Relaxed structures: P-3m1 Ni2In3(0001) on I4/mmm In(101)

4 cells of Ni2In3(0001) on 7 of In(101), with [2-1-10] along [15-1]; the film is strained by +0.6% and −0.1% in the plane and +0.1% along its normal. The learned potential PET-MAD placed the film on the substrate, for up to three pairs of terminations. DFT then relaxed up to 6 Å on each side of the interface, with the rest of the substrate held and the rest of the film rigid, and the same atoms of each slab alone.

The interface (71 In and 24 Ni atoms), relaxed in r2SCAN+rVV10:
95
Lattice="-8.2675 2.8819 0 -6.614 -5.7638 0 0 0 40.32" pbc="T T F"
In -8.268 -4.714 6.581
In -13.228 -1.832 6.581
In -9.921 -1.832 6.581
In -6.614 -1.832 6.581
In -3.307 -1.832 6.581
In -8.268 1.05 6.581
In -4.96 1.05 6.581
In -6.614 -5.7 9.289
In -11.574 -2.818 9.289
In -8.267 -2.818 9.289
In -4.96 -2.818 9.289
In -9.921 0.064 9.289
In -6.614 0.064 9.289
In -3.307 0.064 9.289
In -9.921 -3.795 11.919
In -6.614 -3.795 11.919
In -11.575 -0.913 11.919
In -8.268 -0.913 11.919
In -4.96 -0.913 11.919
In -1.653 -0.913 11.919
In -6.614 1.969 11.919
In -4.959 0.921 14.425
In -13.185 -1.882 14.454
In -8.248 0.877 14.485
In -6.23 -1.933 14.574
In -10.091 -1.645 14.627
In -2.086 0.174 14.79
In -3.407 -2.237 16.11
In -8.209 -3.137 16.49
In -14.367 -2.639 17.127
In -11.403 -3.6 17.159
In -7.095 0.048 17.185
In -9.975 -0.994 18.025
In -2.562 0.056 18.018
In -5.617 -2.576 18.062
In -8.289 -3.086 19.616
In -12.434 -1.834 19.588
In -5.094 -0.048 19.59
In -8.895 1.311 19.566
Ni -5.792 -2.595 20.691
Ni -9.931 -1.178 20.692
Ni -2.489 0.281 20.67
Ni -6.611 1.727 20.824
In -3.298 -2.122 21.328
In -6.616 -4.984 21.495
In -10.733 -3.567 21.524
In -7.447 -0.684 21.498
Ni -8.258 -3.073 22.229
Ni -12.386 -1.622 22.206
Ni -4.942 -0.215 22.206
Ni -9.095 1.251 22.195
In -5.752 -2.591 23.31
In -9.924 -1.132 23.311
In -2.474 0.256 23.305
In -6.606 1.725 23.361
In -8.264 -3.081 24.86
In -12.397 -1.64 24.86
In -4.957 -0.199 24.86
In -9.09 1.242 24.86
Ni -5.783 -2.6 25.98
Ni -9.917 -1.159 25.98
Ni -2.476 0.282 25.98
Ni -6.61 1.723 25.98
In -6.608 -5 26.723
In -10.742 -3.559 26.723
In -3.301 -2.118 26.723
In -7.435 -0.677 26.723
Ni -8.26 -3.079 27.468
Ni -12.394 -1.638 27.468
Ni -4.953 -0.197 27.468
Ni -9.087 1.244 27.468
In -5.779 -2.598 28.589
In -9.913 -1.157 28.589
In -2.472 0.284 28.589
In -6.606 1.725 28.589
In -8.268 -3.081 30.135
In -12.402 -1.64 30.135
In -4.961 -0.199 30.135
In -9.095 1.242 30.135
Ni -5.788 -2.599 31.176
Ni -9.921 -1.158 31.176
Ni -2.481 0.283 31.176
Ni -6.614 1.724 31.176
In -6.613 -4.998 32.033
In -10.747 -3.557 32.033
In -3.306 -2.116 32.033
In -7.44 -0.675 32.033
Ni -8.269 -3.077 32.742
Ni -12.403 -1.636 32.742
Ni -4.962 -0.195 32.742
Ni -9.096 1.246 32.742
In -5.79 -2.599 33.824
In -9.924 -1.158 33.824
In -2.483 0.283 33.824
In -6.617 1.724 33.824

The strained slab of P-3m1 Ni2In3(0001) alone (36 In and 24 Ni atoms), relaxed in r2SCAN+rVV10:
60
Lattice="-8.2675 2.8819 0 -6.614 -5.7638 0 0 0 28" pbc="T T F"
In -8.278 -3.09 6.897
In -12.412 -1.649 6.897
In -4.972 -0.208 6.897
In -9.105 1.233 6.897
Ni -5.798 -2.611 7.947
Ni -9.932 -1.17 7.947
Ni -2.491 0.271 7.947
Ni -6.625 1.712 7.947
In -6.623 -5.01 8.681
In -10.756 -3.569 8.681
In -3.316 -2.128 8.681
In -7.449 -0.687 8.681
Ni -8.278 -3.088 9.533
Ni -12.411 -1.647 9.533
Ni -4.971 -0.206 9.533
Ni -9.104 1.235 9.533
In -5.793 -2.606 10.563
In -9.926 -1.165 10.563
In -2.486 0.276 10.563
In -6.619 1.717 10.563
In -8.282 -3.09 12.135
In -12.415 -1.649 12.135
In -4.975 -0.208 12.135
In -9.108 1.233 12.135
Ni -5.801 -2.609 13.255
Ni -9.935 -1.168 13.255
Ni -2.494 0.273 13.255
Ni -6.628 1.714 13.255
In -6.626 -5.009 13.998
In -10.76 -3.568 13.998
In -3.319 -2.127 13.998
In -7.453 -0.686 13.998
Ni -8.278 -3.087 14.743
Ni -12.412 -1.647 14.743
Ni -4.971 -0.206 14.743
Ni -9.105 1.235 14.743
In -5.797 -2.607 15.864
In -9.931 -1.166 15.864
In -2.49 0.275 15.864
In -6.624 1.716 15.864
In -8.286 -3.09 17.41
In -12.42 -1.649 17.41
In -4.979 -0.208 17.41
In -9.113 1.233 17.41
Ni -5.806 -2.607 18.451
Ni -9.94 -1.166 18.451
Ni -2.499 0.274 18.451
Ni -6.633 1.715 18.451
In -6.631 -5.007 19.308
In -10.765 -3.566 19.308
In -3.324 -2.125 19.308
In -7.458 -0.684 19.308
Ni -8.287 -3.085 20.017
Ni -12.421 -1.644 20.017
Ni -4.98 -0.203 20.017
Ni -9.114 1.238 20.017
In -5.808 -2.608 21.099
In -9.942 -1.167 21.099
In -2.501 0.274 21.099
In -6.635 1.715 21.099
